Relaxed structures: P63/mmc Zr(0001) on R-3m NaLuS2(0001)

8 cells of Zr(0001) on 6 of NaLuS2(0001), with [11-20] along [1-100]; the film is strained by +3.4% and +3.4% in the plane and −2.2% along its normal. The learned potential PET-MAD placed the film on the substrate, for up to three pairs of terminations. DFT then relaxed up to 6 Å on each side of the interface, with the rest of the substrate held and the rest of the film rigid, and the same atoms of each slab alone.

The interface (Lu18Na18S36Zr40), relaxed in r2SCAN+rVV10:
112
Lattice="-5.7972 -3.347 0 5.7972 -10.0411 0 0 0 44.8" pbc="T T F"
Na 1.907 -10.055 6.668
Na -0.026 -6.708 6.668
Na -1.958 -3.361 6.668
S 1.935 -7.807 8.037
S 0.003 -4.46 8.037
S -1.93 -1.113 8.037
S -0.007 -11.159 8.079
S -1.94 -7.812 8.079
S -3.872 -4.465 8.079
Lu 3.878 -8.919 9.536
Lu 1.946 -5.572 9.536
Lu 0.013 -2.224 9.536
Lu 1.908 -12.283 9.565
Lu -0.024 -8.936 9.565
Lu -1.957 -5.589 9.565
S 1.944 -10.032 11.033
S 0.012 -6.685 11.033
S 3.851 -6.701 11.039
S 1.918 -3.354 11.039
S -1.921 -3.338 11.033
S -0.014 -0.007 11.039
Na 0 -11.157 12.814
Na -1.932 -7.81 12.814
Na 1.932 -7.81 12.814
Na -3.865 -4.463 12.814
Na 0 -4.463 12.814
Na -1.932 -1.116 12.814
S 0 -8.925 14.605
S 3.865 -8.925 14.605
S -1.932 -5.578 14.605
S 1.932 -5.578 14.605
S -3.865 -2.231 14.605
S 0 -2.231 14.605
Lu 1.932 -10.041 16.084
Lu 0 -6.694 16.084
Lu 3.865 -6.694 16.084
Lu -1.932 -3.347 16.084
Lu 1.932 -3.347 16.084
Lu 0 0 16.084
S 0 -11.157 17.562
S -1.932 -7.81 17.562
S 1.932 -7.81 17.562
S -3.865 -4.463 17.562
S 0 -4.463 17.562
S -1.932 -1.116 17.562
Na 0 -8.925 19.353
Na 3.865 -8.925 19.353
Na -1.932 -5.578 19.353
Na 1.932 -5.578 19.353
Na -3.865 -2.231 19.353
Na 0 -2.231 19.353
S 5.793 -10.037 21.128
S 1.932 -3.36 21.142
S 1.93 -10.027 21.175
S 0.007 -6.699 21.191
S 3.85 -6.693 21.16
S -1.928 -3.348 21.158
Lu -0.022 -11.173 22.618
Lu -1.96 -7.817 22.64
Lu -3.886 -4.476 22.61
Lu 0.017 -4.447 22.647
Lu -1.91 -1.106 22.626
Lu 1.953 -7.797 22.666
S -0.037 -8.958 24.093
S 3.9 -8.924 24.141
S -1.964 -5.583 24.072
S -3.892 -2.247 24.062
S 0.023 -2.209 24.102
S 1.953 -5.551 24.186
Na 1.921 -10.058 25.463
Na -0.029 -6.73 25.475
Na -1.947 -3.323 25.468
Zr 4.816 -9.949 27.999
Zr -0.855 -9.777 28.037
Zr 1.932 -4.907 27.953
Zr -3.819 -4.902 28.116
Zr 2.071 -11.69 28.342
Zr 1.955 -8.271 28.34
Zr -0.843 -3.26 28.428
Zr -0.94 -6.585 28.46
Zr -0.061 -11.567 30.47
Zr 2.994 -6.465 30.488
Zr 3.051 -9.959 30.596
Zr -3.006 -6.579 30.553
Zr 0.191 -4.968 30.643
Zr -2.847 -3.381 30.643
Zr 0.056 -1.397 30.553
Zr 0.056 -8.378 30.659
Zr 2 -11.624 33.115
Zr -0.899 -9.95 33.115
Zr 4.898 -9.95 33.115
Zr 2 -8.277 33.115
Zr -0.899 -6.603 33.115
Zr -3.798 -4.929 33.115
Zr 2 -4.929 33.115
Zr -0.899 -3.256 33.115
Zr 0.068 -11.625 35.682
Zr 2.967 -9.952 35.682
Zr 0.068 -8.278 35.682
Zr -2.83 -6.605 35.682
Zr 2.967 -6.605 35.682
Zr 0.068 -4.931 35.682
Zr -2.83 -3.258 35.682
Zr 0.068 -1.584 35.682
Zr 1.995 -11.623 38.06
Zr -0.903 -9.949 38.06
Zr 4.894 -9.949 38.06
Zr 1.995 -8.276 38.06
Zr -0.903 -6.602 38.06
Zr -3.802 -4.929 38.06
Zr 1.995 -4.929 38.06
Zr -0.903 -3.255 38.06

The strained slab of P63/mmc Zr(0001) alone (Zr40), relaxed in r2SCAN+rVV10:
40
Lattice="-5.7972 -3.347 0 5.7972 -10.0411 0 0 0 23.04" pbc="T T F"
Zr 1.961 -11.614 6.606
Zr -0.913 -9.956 6.602
Zr 4.879 -9.928 6.607
Zr 1.979 -8.277 6.604
Zr -0.92 -6.583 6.606
Zr -3.815 -4.931 6.601
Zr 1.964 -4.915 6.607
Zr -0.915 -3.264 6.603
Zr 0.041 -11.609 8.972
Zr 2.941 -9.942 8.967
Zr 0.041 -8.265 8.962
Zr -2.855 -6.592 8.967
Zr 2.942 -6.591 8.961
Zr 0.042 -4.918 8.972
Zr -2.857 -3.244 8.961
Zr 0.043 -1.571 8.96
Zr 1.979 -11.62 11.526
Zr -0.92 -9.946 11.526
Zr 4.878 -9.946 11.526
Zr 1.979 -8.273 11.526
Zr -0.92 -6.599 11.526
Zr -3.818 -4.926 11.526
Zr 1.979 -4.926 11.526
Zr -0.92 -3.252 11.526
Zr 0.047 -11.621 14.093
Zr 2.946 -9.948 14.093
Zr 0.047 -8.274 14.093
Zr -2.851 -6.601 14.093
Zr 2.946 -6.601 14.093
Zr 0.047 -4.928 14.093
Zr -2.851 -3.254 14.093
Zr 0.047 -1.58 14.093
Zr 1.975 -11.619 16.471
Zr -0.924 -9.945 16.471
Zr 4.873 -9.945 16.471
Zr 1.974 -8.272 16.471
Zr -0.924 -6.598 16.471
Zr -3.823 -4.925 16.471
Zr 1.975 -4.925 16.471
Zr -0.924 -3.251 16.471
